Relaxed structures from a DFT study of the bcc Mo(110) / 28.5 O atoms per nm² / bcc Mo(110) junction

They can include metastable forms and reference structures, such as a clean host or a free molecule. Learned potentials proposed many of the starting structures, and made any amorphous part.

The stack (Mo82O16), relaxed in r2SCAN under constraints:
98
Lattice="7.7178 0 0 2.5726 7.2764 0 0 0 37" pbc="T T F"
Mo 3.859 0 6.5
Mo 1.286 0.91 6.5
Mo 6.432 1.819 6.5
Mo 3.859 2.729 6.5
Mo 1.286 3.638 6.5
Mo 6.432 4.548 6.5
Mo 3.859 5.457 6.5
Mo 9.004 6.367 6.5
Mo 0 0 8.728
Mo 5.145 0.91 8.728
Mo 2.573 1.819 8.728
Mo 7.718 2.729 8.728
Mo 5.145 3.638 8.728
Mo 2.573 4.548 8.728
Mo 7.718 5.457 8.728
Mo 5.145 6.367 8.728
Mo 1.278 0.922 10.942
Mo 6.428 1.821 10.945
Mo 9.004 3.644 10.945
Mo 6.43 7.272 10.949
Mo 3.856 2.732 10.953
Mo 6.436 4.541 10.957
Mo 3.865 5.459 10.95
Mo 9.001 6.37 10.952
Mo 7.696 0.024 13.182
Mo 5.128 0.929 13.184
Mo 2.558 1.848 13.182
Mo 7.702 2.749 13.23
Mo 5.132 3.659 13.192
Mo 2.56 4.571 13.183
Mo 7.7 5.475 13.194
Mo 5.121 6.401 13.177
Mo 3.805 0.123 15.399
Mo 6.397 1.897 15.432
Mo 3.818 2.846 15.397
Mo 8.949 3.703 15.434
Mo 3.763 5.55 15.398
Mo 8.911 6.448 15.399
Mo 1.279 0.923 15.539
Mo 6.329 4.699 15.498
O 8.028 2.295 16.601
O 5.369 0.373 16.743
O 2.914 1.437 16.722
O 5.514 3.183 16.72
O 3.007 4.16 16.742
O 8.028 4.96 16.723
O 2.822 6.83 16.721
Mo 4.664 4.593 17.855
Mo 6.981 6.232 17.855
Mo 4.532 7.238 17.93
O 3.703 0.318 19.139
O 3.615 5.711 19.14
O 6.246 4.815 19.192
O 6.326 2.107 19.328
O 3.821 3.129 19.286
O 8.771 3.835 19.33
O 8.643 6.54 19.286
O 1.177 1.067 19.392
Mo 7.183 0.757 20.539
Mo 4.675 1.794 20.531
Mo 2.043 2.579 20.539
Mo 7.183 3.487 20.511
Mo 1.898 5.289 20.532
Mo 4.447 4.513 20.662
Mo 7.127 6.41 20.661
O 5.173 6.328 21.429
Mo 3.324 0.711 22.727
Mo 3.361 6.201 22.725
Mo 0.784 1.623 22.773
Mo 5.93 2.511 22.785
Mo 3.36 3.413 22.787
Mo 8.516 4.341 22.784
Mo 8.53 7.068 22.788
Mo 6.016 5.139 22.873
Mo 7.252 0.665 25.032
Mo 4.666 1.569 25.005
Mo 2.101 2.48 25.032
Mo 4.667 4.298 25.037
Mo 2.113 5.219 25.005
Mo 7.255 6.128 25.038
Mo 4.682 7.023 25.014
Mo 7.267 3.369 25.056
Mo 3.394 0.658 27.252
Mo 0.821 1.568 27.252
Mo 5.967 2.477 27.252
Mo 3.394 3.387 27.252
Mo 8.539 4.296 27.252
Mo 5.967 5.206 27.252
Mo 3.394 6.115 27.252
Mo 8.539 7.025 27.252
Mo 7.253 0.658 29.48
Mo 4.68 1.568 29.48
Mo 2.108 2.477 29.48
Mo 7.253 3.387 29.48
Mo 4.68 4.296 29.48
Mo 2.108 5.206 29.48
Mo 7.253 6.115 29.48
Mo 4.68 7.025 29.48

The stack (Mo82O16), relaxed in r2SCAN under constraints:
98
Lattice="7.7178 0 0 2.5726 7.2764 0 0 0 37" pbc="T T F"
Mo 3.859 0 6.5
Mo 1.286 0.91 6.5
Mo 6.432 1.819 6.5
Mo 3.859 2.729 6.5
Mo 1.286 3.638 6.5
Mo 6.432 4.548 6.5
Mo 3.859 5.457 6.5
Mo 9.004 6.367 6.5
Mo 0 0 8.728
Mo 5.145 0.91 8.728
Mo 2.573 1.819 8.728
Mo 7.718 2.729 8.728
Mo 5.145 3.638 8.728
Mo 2.573 4.548 8.728
Mo 7.718 5.457 8.728
Mo 5.145 6.367 8.728
Mo 1.278 0.92 10.943
Mo 6.428 1.82 10.948
Mo 9.003 3.644 10.948
Mo 6.433 7.271 10.95
Mo 3.857 2.732 10.951
Mo 6.438 4.542 10.956
Mo 3.867 5.456 10.951
Mo 9.001 6.37 10.952
Mo 7.696 0.022 13.175
Mo 5.129 0.927 13.184
Mo 2.561 1.847 13.179
Mo 7.699 2.753 13.231
Mo 5.137 3.657 13.197
Mo 2.555 4.575 13.181
Mo 7.7 5.471 13.204
Mo 5.126 6.397 13.178
Mo 3.823 0.115 15.41
Mo 6.395 1.895 15.432
Mo 3.822 2.853 15.381
Mo 3.761 5.543 15.38
Mo 8.902 6.453 15.411
Mo 1.273 0.944 15.495
Mo 8.941 3.716 15.455
Mo 6.344 4.722 15.544
O 8.028 2.294 16.602
O 2.919 1.434 16.709
O 5.486 3.17 16.714
O 2.965 4.151 16.714
O 2.832 6.832 16.691
O 5.36 0.357 16.772
O 8.034 4.996 16.751
Mo 4.639 4.564 17.849
Mo 4.566 7.226 17.799
Mo 6.989 6.247 18.001
O 6.199 4.749 19.083
O 3.54 0.209 19.221
O 3.631 5.736 19.194
O 1.145 1.141 19.276
O 6.207 2.137 19.342
O 3.644 3.059 19.26
O 8.734 6.705 19.266
O 8.668 3.961 19.462
Mo 7.11 0.832 20.504
Mo 6.971 3.531 20.545
Mo 9.597 5.471 20.53
Mo 4.55 1.746 20.565
Mo 1.965 2.647 20.553
Mo 4.399 4.406 20.652
Mo 4.49 7.15 20.725
O 7.684 5.415 21.425
Mo 5.89 5.286 22.749
Mo 8.402 7.065 22.693
Mo 3.277 0.714 22.803
Mo 0.687 1.618 22.816
Mo 5.852 2.494 22.783
Mo 3.285 3.439 22.817
Mo 3.287 6.167 22.813
Mo 8.499 4.226 22.868
Mo 7.154 0.664 25.022
Mo 4.597 1.571 25.037
Mo 4.601 4.304 25.026
Mo 2.018 5.217 25.049
Mo 7.172 6.114 25.03
Mo 4.597 7.024 25.045
Mo 2.034 2.455 25.065
Mo 7.154 3.394 25.053
Mo 3.311 0.656 27.264
Mo 0.738 1.566 27.264
Mo 5.883 2.475 27.264
Mo 3.311 3.385 27.264
Mo 8.456 4.294 27.264
Mo 5.883 5.204 27.264
Mo 3.311 6.114 27.264
Mo 8.456 7.023 27.264
Mo 7.169 0.656 29.492
Mo 4.597 1.566 29.492
Mo 2.024 2.475 29.492
Mo 7.169 3.385 29.492
Mo 4.597 4.294 29.492
Mo 2.024 5.204 29.492
Mo 7.169 6.114 29.492
Mo 4.597 7.023 29.492

The stack (Mo83O16), relaxed in r2SCAN under constraints:
99
Lattice="7.7178 0 0 2.5726 7.2764 0 0 0 37" pbc="T T F"
Mo 3.859 0 6.5
Mo 1.286 0.91 6.5
Mo 6.432 1.819 6.5
Mo 3.859 2.729 6.5
Mo 1.286 3.638 6.5
Mo 6.432 4.548 6.5
Mo 3.859 5.457 6.5
Mo 9.004 6.367 6.5
Mo 0 0 8.728
Mo 5.145 0.91 8.728
Mo 2.573 1.819 8.728
Mo 7.718 2.729 8.728
Mo 5.145 3.638 8.728
Mo 2.573 4.548 8.728
Mo 7.718 5.457 8.728
Mo 5.145 6.367 8.728
Mo 1.282 0.915 10.946
Mo 6.427 1.823 10.945
Mo 3.853 2.731 10.948
Mo 9.003 3.645 10.946
Mo 9.002 6.373 10.948
Mo 6.435 4.541 10.965
Mo 3.866 5.458 10.951
Mo 6.43 7.272 10.951
Mo 7.707 0.021 13.179
Mo 5.125 0.924 13.17
Mo 2.556 1.837 13.178
Mo 7.706 2.746 13.232
Mo 5.126 3.659 13.202
Mo 2.567 4.571 13.168
Mo 7.701 5.48 13.204
Mo 5.129 6.39 13.202
Mo 3.783 0.115 15.423
Mo 6.331 1.833 15.359
Mo 3.784 2.816 15.375
Mo 9.028 3.74 15.359
Mo 3.777 5.567 15.423
Mo 8.95 6.468 15.374
Mo 1.276 0.927 15.577
Mo 6.35 4.662 15.563
O 5.377 0.326 16.742
O 7.983 2.357 16.654
O 3.047 4.138 16.745
O 2.906 1.437 16.761
O 5.459 3.076 16.753
O 8.145 4.976 16.751
O 2.825 6.837 16.761
Mo 4.63 4.61 17.926
Mo 6.977 6.269 17.924
Mo 7.068 3.651 17.985
Mo 4.513 7.264 17.998
O 3.665 0.358 19.225
O 3.589 5.762 19.226
O 8.625 3.87 19.349
O 6.343 2.257 19.351
O 3.762 3.192 19.379
O 8.602 6.617 19.377
O 1.132 1.132 19.468
O 6.163 4.934 19.46
Mo 7.14 0.814 20.641
Mo 4.65 1.866 20.61
Mo 2.001 2.638 20.64
Mo 9.558 5.339 20.609
Mo 7.138 3.558 20.813
Mo 4.363 4.573 20.784
Mo 7.1 6.511 20.783
O 5.14 6.377 21.543
Mo 3.279 0.777 22.837
Mo 3.315 6.264 22.835
Mo 0.747 1.676 22.891
Mo 5.878 2.562 22.94
Mo 3.314 3.455 22.908
Mo 8.486 4.406 22.94
Mo 8.505 7.124 22.91
Mo 5.969 5.204 23.009
Mo 4.624 1.631 25.128
Mo 2.071 5.279 25.129
Mo 4.638 7.086 25.139
Mo 7.21 0.724 25.16
Mo 2.06 2.539 25.16
Mo 7.227 3.426 25.187
Mo 4.621 4.363 25.166
Mo 7.208 6.192 25.167
Mo 3.35 0.72 27.379
Mo 0.777 1.629 27.379
Mo 5.923 2.539 27.379
Mo 3.35 3.449 27.379
Mo 8.495 4.358 27.379
Mo 5.923 5.268 27.379
Mo 3.35 6.177 27.379
Mo 8.495 7.087 27.379
Mo 7.209 0.72 29.606
Mo 4.636 1.629 29.606
Mo 2.064 2.539 29.606
Mo 7.209 3.449 29.606
Mo 4.636 4.358 29.606
Mo 2.064 5.268 29.606
Mo 7.209 6.177 29.606
Mo 4.636 7.087 29.606

The stack (Mo82O16), relaxed in r2SCAN under constraints:
98
Lattice="7.7178 0 0 2.5726 7.2764 0 0 0 37" pbc="T T F"
Mo 3.859 0 6.5
Mo 1.286 0.91 6.5
Mo 6.432 1.819 6.5
Mo 3.859 2.729 6.5
Mo 1.286 3.638 6.5
Mo 6.432 4.548 6.5
Mo 3.859 5.457 6.5
Mo 9.004 6.367 6.5
Mo 0 0 8.728
Mo 5.145 0.91 8.728
Mo 2.573 1.819 8.728
Mo 7.718 2.729 8.728
Mo 5.145 3.638 8.728
Mo 2.573 4.548 8.728
Mo 7.718 5.457 8.728
Mo 5.145 6.367 8.728
Mo 1.281 0.912 10.945
Mo 6.435 1.82 10.95
Mo 3.863 2.726 10.949
Mo 1.29 3.639 10.945
Mo 3.86 5.458 10.948
Mo 6.431 7.275 10.948
Mo 6.438 4.543 10.952
Mo 9.001 6.364 10.952
Mo 5.169 0.887 13.192
Mo 2.594 1.807 13.173
Mo 7.736 2.69 13.222
Mo 5.17 3.607 13.206
Mo 2.589 4.516 13.201
Mo 7.749 5.417 13.192
Mo 5.162 6.327 13.161
Mo 2.582 7.248 13.187
Mo 6.564 7.182 15.31
Mo 1.377 0.761 15.351
Mo 6.49 4.427 15.44
Mo 3.908 5.307 15.424
Mo 6.516 1.707 15.505
Mo 3.925 2.607 15.475
Mo 1.36 3.55 15.48
Mo 9.121 6.282 15.476
O 7.438 3.144 16.633
O 4.849 4.026 16.617
O 2.279 4.951 16.645
O 2.23 2.192 16.728
O 7.359 5.925 16.719
O 7.573 0.484 16.778
O 4.732 1.246 16.77
O 4.816 6.721 16.828
Mo 1.541 0.834 18.135
Mo 6.405 7.173 18.107
O 3.131 1.286 19.414
O 5.519 0.246 19.464
O 8.305 2.081 19.523
O 5.717 5.815 19.514
O 3.215 6.761 19.472
O 5.668 3.055 19.597
O 3.098 3.981 19.626
O 8.226 4.863 19.61
Mo 9.148 6.3 20.737
Mo 6.544 1.725 20.766
Mo 4.039 2.7 20.818
Mo 1.457 3.58 20.802
Mo 6.587 4.457 20.762
Mo 4.022 5.4 20.767
Mo 1.383 0.825 20.932
Mo 6.569 7.246 20.891
Mo 5.358 3.491 23.041
Mo 2.777 4.4 23.036
Mo 7.929 5.317 23.021
Mo 5.365 0.759 23.056
Mo 2.784 1.68 23.081
Mo 7.916 2.59 23.051
Mo 5.353 6.2 23.07
Mo 2.777 7.12 23.051
Mo 1.516 0.732 25.295
Mo 6.664 1.643 25.291
Mo 4.087 2.549 25.294
Mo 1.509 3.464 25.291
Mo 6.657 4.368 25.298
Mo 4.084 5.281 25.294
Mo 9.23 6.187 25.293
Mo 6.666 7.095 25.298
Mo 5.375 0.731 27.515
Mo 2.802 1.64 27.515
Mo 7.947 2.55 27.515
Mo 5.375 3.459 27.515
Mo 2.802 4.369 27.515
Mo 7.947 5.278 27.515
Mo 5.375 6.188 27.515
Mo 2.802 7.097 27.515
Mo 1.516 0.731 29.743
Mo 6.661 1.64 29.743
Mo 4.088 2.55 29.743
Mo 1.516 3.459 29.743
Mo 6.661 4.369 29.743
Mo 4.088 5.278 29.743
Mo 9.233 6.188 29.743
Mo 6.661 7.097 29.743

The stack (Mo83O16), relaxed in r2SCAN under constraints:
99
Lattice="7.7178 0 0 2.5726 7.2764 0 0 0 37" pbc="T T F"
Mo 3.859 0 6.5
Mo 1.286 0.91 6.5
Mo 6.432 1.819 6.5
Mo 3.859 2.729 6.5
Mo 1.286 3.638 6.5
Mo 6.432 4.548 6.5
Mo 3.859 5.457 6.5
Mo 9.004 6.367 6.5
Mo 0 0 8.728
Mo 5.145 0.91 8.728
Mo 2.573 1.819 8.728
Mo 7.718 2.729 8.728
Mo 5.145 3.638 8.728
Mo 2.573 4.548 8.728
Mo 7.718 5.457 8.728
Mo 5.145 6.367 8.728
Mo 3.858 0.007 10.944
Mo 6.429 4.548 10.947
Mo 1.286 0.905 10.95
Mo 6.432 1.821 10.955
Mo 3.852 2.726 10.951
Mo 1.29 3.635 10.951
Mo 3.863 5.457 10.951
Mo 9.006 6.362 10.952
Mo 5.164 0.888 13.185
Mo 2.605 1.793 13.208
Mo 7.738 2.681 13.173
Mo 5.157 3.617 13.196
Mo 2.592 4.524 13.202
Mo 7.741 5.439 13.16
Mo 5.142 6.338 13.19
Mo 2.596 7.258 13.208
Mo 1.414 3.56 15.328
Mo 6.458 4.382 15.289
Mo 6.516 7.162 15.355
Mo 1.331 0.789 15.472
Mo 6.446 1.663 15.462
Mo 3.939 2.631 15.507
Mo 3.959 5.364 15.529
Mo 9.126 6.275 15.455
O 7.415 0.42 16.662
O 2.199 2.294 16.746
O 4.742 1.243 16.785
O 7.393 3.161 16.784
O 5.001 4.154 16.801
O 2.189 4.903 16.778
O 7.458 5.918 16.768
O 4.918 6.839 16.768
Mo 1.264 3.554 18.135
Mo 6.612 4.533 18.142
Mo 6.478 7.094 18.147
O 5.486 0.242 19.503
O 3.03 1.118 19.539
O 8.221 2.169 19.517
O 5.718 3.141 19.484
O 2.887 3.867 19.497
O 8.203 4.871 19.512
O 5.579 5.728 19.499
O 3.002 6.661 19.618
Mo 1.319 0.799 20.811
Mo 6.51 1.753 20.754
Mo 3.926 2.65 20.778
Mo 3.852 5.334 20.819
Mo 9.092 6.324 20.827
Mo 1.341 3.569 20.926
Mo 6.422 4.441 20.993
Mo 6.538 7.236 20.957
Mo 5.263 0.744 23.082
Mo 2.689 1.667 23.076
Mo 7.822 2.546 23.094
Mo 5.26 3.466 23.086
Mo 2.691 4.385 23.097
Mo 7.84 5.293 23.123
Mo 5.239 6.212 23.111
Mo 2.695 7.113 23.075
Mo 1.413 0.719 25.333
Mo 6.564 1.632 25.334
Mo 3.985 2.533 25.331
Mo 1.424 3.445 25.34
Mo 6.562 4.355 25.337
Mo 3.992 5.266 25.329
Mo 9.132 6.178 25.333
Mo 6.561 7.088 25.333
Mo 5.277 0.719 27.556
Mo 2.705 1.629 27.556
Mo 7.85 2.538 27.556
Mo 5.277 3.448 27.556
Mo 2.705 4.357 27.556
Mo 7.85 5.267 27.556
Mo 5.277 6.176 27.556
Mo 2.705 7.086 27.556
Mo 1.418 0.719 29.784
Mo 6.564 1.629 29.784
Mo 3.991 2.538 29.784
Mo 1.418 3.448 29.784
Mo 6.564 4.357 29.784
Mo 3.991 5.267 29.784
Mo 9.136 6.176 29.784
Mo 6.564 7.086 29.784

The stack (Mo82O16), relaxed in r2SCAN under constraints:
98
Lattice="7.7178 0 0 2.5726 7.2764 0 0 0 37" pbc="T T F"
Mo 3.859 0 6.5
Mo 1.286 0.91 6.5
Mo 6.432 1.819 6.5
Mo 3.859 2.729 6.5
Mo 1.286 3.638 6.5
Mo 6.432 4.548 6.5
Mo 3.859 5.457 6.5
Mo 9.004 6.367 6.5
Mo 0 0 8.728
Mo 5.145 0.91 8.728
Mo 2.573 1.819 8.728
Mo 7.718 2.729 8.728
Mo 5.145 3.638 8.728
Mo 2.573 4.548 8.728
Mo 7.718 5.457 8.728
Mo 5.145 6.367 8.728
Mo 6.431 1.815 10.945
Mo 6.431 4.546 10.943
Mo 3.859 5.458 10.945
Mo 9.004 6.363 10.95
Mo 6.431 7.274 10.945
Mo 1.287 0.911 10.954
Mo 3.856 2.725 10.952
Mo 1.287 3.635 10.956
Mo 5.166 0.87 13.199
Mo 2.602 1.782 13.208
Mo 7.743 2.699 13.191
Mo 5.162 3.605 13.176
Mo 2.595 4.52 13.196
Mo 7.742 5.436 13.196
Mo 5.18 6.347 13.191
Mo 2.606 7.246 13.197
Mo 6.475 1.658 15.418
Mo 3.939 2.594 15.437
Mo 1.367 3.525 15.406
Mo 6.463 4.402 15.372
Mo 3.974 5.356 15.427
Mo 1.376 0.799 15.458
Mo 9.12 6.266 15.456
Mo 6.518 7.14 15.516
O 7.436 0.408 16.617
O 4.86 1.289 16.636
O 4.865 4.036 16.62
O 4.876 6.766 16.64
O 7.348 3.096 16.663
O 2.397 5.043 16.747
O 2.279 2.374 16.818
O 7.482 5.728 16.751
Mo 2.061 3.827 18.306
Mo 7.65 4.282 18.293
O 2.23 2.381 19.848
O 7.432 5.734 19.78
O 7.314 3.065 19.852
O 2.363 5.013 19.936
O 7.421 0.424 19.981
O 4.836 1.342 19.959
O 4.847 4.072 19.979
O 4.851 6.819 19.963
Mo 5.762 0.033 21.141
Mo 3.194 0.968 21.083
Mo 8.31 1.842 21.143
Mo 5.738 2.752 21.172
Mo 3.248 3.707 21.227
Mo 8.345 4.583 21.193
Mo 5.773 5.514 21.162
Mo 3.236 6.451 21.181
Mo 7.106 0.862 23.402
Mo 4.531 1.761 23.408
Mo 1.97 2.673 23.403
Mo 7.117 3.588 23.403
Mo 4.55 4.503 23.423
Mo 1.968 5.409 23.408
Mo 7.109 6.326 23.391
Mo 4.545 7.239 23.4
Mo 0.707 1.745 25.649
Mo 8.425 4.473 25.643
Mo 5.856 5.383 25.646
Mo 8.425 7.197 25.645
Mo 3.281 0.834 25.654
Mo 5.853 2.65 25.653
Mo 3.281 3.562 25.656
Mo 3.281 6.294 25.654
Mo 7.139 0.832 27.87
Mo 4.566 1.741 27.87
Mo 1.994 2.651 27.87
Mo 7.139 3.561 27.87
Mo 4.566 4.47 27.87
Mo 1.994 5.38 27.87
Mo 7.139 6.289 27.87
Mo 4.566 7.199 27.87
Mo 3.28 0.832 30.098
Mo 0.707 1.741 30.098
Mo 5.853 2.651 30.098
Mo 3.28 3.561 30.098
Mo 8.425 4.47 30.098
Mo 5.853 5.38 30.098
Mo 3.28 6.289 30.098
Mo 8.425 7.199 30.098

The stack (Mo84O16), relaxed in r2SCAN under constraints:
100
Lattice="7.7178 0 0 2.5726 7.2764 0 0 0 37" pbc="T T F"
Mo 3.859 0 6.5
Mo 1.286 0.91 6.5
Mo 6.432 1.819 6.5
Mo 3.859 2.729 6.5
Mo 1.286 3.638 6.5
Mo 6.432 4.548 6.5
Mo 3.859 5.457 6.5
Mo 9.004 6.367 6.5
Mo 0 0 8.728
Mo 5.145 0.91 8.728
Mo 2.573 1.819 8.728
Mo 7.718 2.729 8.728
Mo 5.145 3.638 8.728
Mo 2.573 4.548 8.728
Mo 7.718 5.457 8.728
Mo 5.145 6.367 8.728
Mo 3.854 0.007 10.945
Mo 1.286 0.911 10.952
Mo 6.431 1.814 10.954
Mo 3.858 2.731 10.951
Mo 1.289 3.636 10.957
Mo 6.432 4.546 10.952
Mo 3.865 5.457 10.954
Mo 9.008 6.366 10.952
Mo 5.163 0.909 13.192
Mo 2.593 1.79 13.221
Mo 7.741 2.694 13.192
Mo 5.151 3.612 13.194
Mo 2.6 4.512 13.195
Mo 7.724 5.449 13.153
Mo 5.14 6.35 13.193
Mo 2.597 7.261 13.195
Mo 1.348 3.54 15.285
Mo 6.428 4.359 15.302
Mo 9.181 6.305 15.302
Mo 6.491 7.189 15.338
Mo 1.311 0.809 15.512
Mo 6.415 1.659 15.527
Mo 3.951 2.68 15.513
Mo 4.015 5.421 15.53
O 7.407 5.894 16.731
O 4.699 1.267 16.801
O 2.184 2.371 16.757
O 7.399 3.2 16.825
O 2.234 5.005 16.823
O 4.956 6.908 16.805
O 7.227 0.316 16.877
O 5.009 4.206 16.881
Mo 1.302 3.62 18.196
Mo 6.579 4.541 18.21
Mo 8.963 6.226 18.208
Mo 6.523 7.147 18.221
O 5.743 3.174 19.541
O 2.815 6.561 19.537
O 5.571 0.291 19.592
O 8.27 2.223 19.617
O 2.868 3.859 19.612
O 5.59 5.762 19.594
O 3.067 1.12 19.661
O 8.135 4.872 19.687
Mo 1.3 0.811 20.904
Mo 6.554 1.832 20.891
Mo 3.94 2.682 20.906
Mo 3.809 5.346 20.887
Mo 1.334 3.578 21.079
Mo 6.361 4.462 21.116
Mo 9.114 6.408 21.115
Mo 6.476 7.227 21.132
Mo 5.228 0.796 23.225
Mo 2.658 1.7 23.196
Mo 7.807 2.581 23.225
Mo 5.227 3.506 23.223
Mo 2.684 4.417 23.225
Mo 5.224 6.255 23.223
Mo 2.673 7.155 23.224
Mo 7.818 5.318 23.265
Mo 1.394 0.76 25.466
Mo 6.539 1.676 25.464
Mo 3.965 2.579 25.465
Mo 1.398 3.483 25.472
Mo 6.534 4.401 25.465
Mo 3.96 5.309 25.463
Mo 9.11 6.22 25.466
Mo 6.535 7.131 25.461
Mo 5.252 0.761 27.689
Mo 2.679 1.671 27.689
Mo 7.824 2.581 27.689
Mo 5.252 3.49 27.689
Mo 2.679 4.4 27.689
Mo 7.824 5.309 27.689
Mo 5.252 6.219 27.689
Mo 2.679 7.128 27.689
Mo 1.393 0.761 29.917
Mo 6.538 1.671 29.917
Mo 3.965 2.581 29.917
Mo 1.393 3.49 29.917
Mo 6.538 4.4 29.917
Mo 3.965 5.309 29.917
Mo 9.111 6.219 29.917
Mo 6.538 7.128 29.917

The stack (Mo84O16), relaxed in r2SCAN under constraints:
100
Lattice="7.7178 0 0 2.5726 7.2764 0 0 0 37" pbc="T T F"
Mo 3.859 0 6.5
Mo 1.286 0.91 6.5
Mo 6.432 1.819 6.5
Mo 3.859 2.729 6.5
Mo 1.286 3.638 6.5
Mo 6.432 4.548 6.5
Mo 3.859 5.457 6.5
Mo 9.004 6.367 6.5
Mo 0 0 8.728
Mo 5.145 0.91 8.728
Mo 2.573 1.819 8.728
Mo 7.718 2.729 8.728
Mo 5.145 3.638 8.728
Mo 2.573 4.548 8.728
Mo 7.718 5.457 8.728
Mo 5.145 6.367 8.728
Mo 3.863 0.003 10.949
Mo 1.283 0.909 10.949
Mo 1.29 3.641 10.949
Mo 6.428 4.547 10.949
Mo 6.436 1.82 10.954
Mo 3.858 2.726 10.953
Mo 3.863 5.458 10.954
Mo 9.004 6.364 10.953
Mo 5.156 0.887 13.202
Mo 2.604 1.802 13.178
Mo 7.723 2.694 13.179
Mo 5.163 3.622 13.202
Mo 2.583 4.526 13.202
Mo 7.749 5.44 13.178
Mo 5.15 6.333 13.179
Mo 2.59 7.26 13.202
Mo 1.313 0.765 15.319
Mo 1.41 3.565 15.32
Mo 6.458 4.404 15.319
Mo 6.555 7.203 15.32
Mo 6.464 1.685 15.511
Mo 3.972 2.655 15.511
Mo 3.892 5.324 15.511
Mo 9.117 6.293 15.511
O 7.536 0.514 16.816
O 4.721 1.254 16.814
O 2.246 2.296 16.799
O 7.375 3.195 16.8
O 4.963 4.153 16.816
O 2.148 4.892 16.814
O 7.391 5.934 16.799
O 4.802 6.833 16.8
Mo 1.407 0.899 18.189
Mo 1.255 3.521 18.188
Mo 6.552 4.538 18.189
Mo 6.4 7.159 18.188
O 5.417 0.268 19.561
O 3.005 1.226 19.577
O 8.134 2.124 19.578
O 5.659 3.167 19.563
O 2.844 3.906 19.561
O 8.15 4.864 19.577
O 5.562 5.763 19.578
O 3.087 6.805 19.563
Mo 6.408 1.766 20.866
Mo 3.916 2.735 20.866
Mo 3.836 5.404 20.866
Mo 9.061 6.374 20.866
Mo 3.923 0.017 21.058
Mo 1.253 0.856 21.057
Mo 1.35 3.655 21.058
Mo 6.398 4.494 21.057
Mo 5.218 0.799 23.175
Mo 2.657 1.726 23.198
Mo 7.776 2.618 23.199
Mo 5.225 3.533 23.175
Mo 2.645 4.437 23.175
Mo 7.803 5.365 23.198
Mo 5.203 6.257 23.199
Mo 2.652 7.172 23.175
Mo 1.372 0.779 25.428
Mo 6.522 1.695 25.424
Mo 3.945 2.601 25.423
Mo 1.38 3.512 25.429
Mo 6.518 4.417 25.428
Mo 3.949 5.333 25.424
Mo 9.09 6.239 25.423
Mo 6.525 7.15 25.429
Mo 5.235 0.782 27.649
Mo 2.663 1.692 27.649
Mo 7.808 2.601 27.649
Mo 5.235 3.511 27.649
Mo 2.663 4.421 27.649
Mo 7.808 5.33 27.649
Mo 5.235 6.24 27.649
Mo 2.663 7.149 27.649
Mo 1.376 0.782 29.877
Mo 6.522 1.692 29.877
Mo 3.949 2.601 29.877
Mo 1.376 3.511 29.877
Mo 6.522 4.421 29.877
Mo 3.949 5.33 29.877
Mo 9.094 6.24 29.877
Mo 6.522 7.149 29.877

The stack (Mo81O16), relaxed in r2SCAN under constraints:
97
Lattice="7.7178 0 0 2.5726 7.2764 0 0 0 37" pbc="T T F"
Mo 3.859 0 6.5
Mo 1.286 0.91 6.5
Mo 6.432 1.819 6.5
Mo 3.859 2.729 6.5
Mo 1.286 3.638 6.5
Mo 6.432 4.548 6.5
Mo 3.859 5.457 6.5
Mo 9.004 6.367 6.5
Mo 0 0 8.728
Mo 5.145 0.91 8.728
Mo 2.573 1.819 8.728
Mo 7.718 2.729 8.728
Mo 5.145 3.638 8.728
Mo 2.573 4.548 8.728
Mo 7.718 5.457 8.728
Mo 5.145 6.367 8.728
Mo 1.278 0.921 10.943
Mo 6.427 1.823 10.945
Mo 9.005 3.644 10.946
Mo 6.431 7.27 10.949
Mo 3.857 2.732 10.953
Mo 6.435 4.54 10.959
Mo 3.866 5.458 10.95
Mo 9.001 6.37 10.95
Mo 7.693 0.021 13.178
Mo 5.125 0.934 13.183
Mo 2.558 1.847 13.172
Mo 7.703 2.751 13.233
Mo 5.136 3.661 13.199
Mo 2.562 4.572 13.187
Mo 7.696 5.473 13.194
Mo 5.12 6.395 13.178
Mo 3.799 0.127 15.385
Mo 6.389 1.91 15.446
Mo 3.82 2.852 15.417
Mo 8.957 3.699 15.426
Mo 3.764 5.546 15.42
Mo 8.907 6.443 15.387
Mo 1.271 0.92 15.524
Mo 6.303 4.693 15.544
O 8.027 2.298 16.598
O 5.379 0.404 16.706
O 2.908 1.442 16.696
O 5.482 3.2 16.737
O 8.062 4.964 16.706
O 2.799 6.832 16.708
O 3.05 4.162 16.772
Mo 7.002 6.249 17.815
Mo 4.507 7.221 17.893
Mo 4.648 4.618 18.022
O 3.667 0.298 19.036
O 6.344 4.842 19.105
O 3.635 5.768 19.093
O 8.677 6.621 19.22
O 1.18 1.111 19.307
O 6.344 2.216 19.32
O 3.795 3.126 19.284
O 8.872 3.917 19.263
Mo 7.282 3.566 20.436
Mo 7.242 0.836 20.469
Mo 4.704 1.91 20.524
Mo 2.114 2.631 20.454
Mo 1.961 5.366 20.492
Mo 7.148 6.474 20.579
O 5.262 6.471 21.421
Mo 3.383 0.781 22.637
Mo 3.497 6.242 22.565
Mo 0.834 1.695 22.69
Mo 5.991 2.597 22.687
Mo 3.418 3.51 22.677
Mo 8.612 4.425 22.668
Mo 8.594 7.155 22.703
Mo 6.084 5.229 22.803
Mo 7.331 0.727 24.919
Mo 4.742 1.654 24.918
Mo 2.179 2.567 24.907
Mo 4.744 4.381 24.93
Mo 2.18 5.303 24.911
Mo 7.32 6.196 24.909
Mo 4.747 7.107 24.924
Mo 7.341 3.446 24.959
Mo 3.466 0.733 27.147
Mo 0.893 1.643 27.147
Mo 6.038 2.552 27.147
Mo 3.466 3.462 27.147
Mo 8.611 4.371 27.147
Mo 6.038 5.281 27.147
Mo 3.466 6.191 27.147
Mo 8.611 7.1 27.147
Mo 7.325 0.733 29.375
Mo 4.752 1.643 29.375
Mo 2.179 2.552 29.375
Mo 7.325 3.462 29.375
Mo 4.752 4.371 29.375
Mo 2.179 5.281 29.375
Mo 7.325 6.191 29.375
Mo 4.752 7.1 29.375
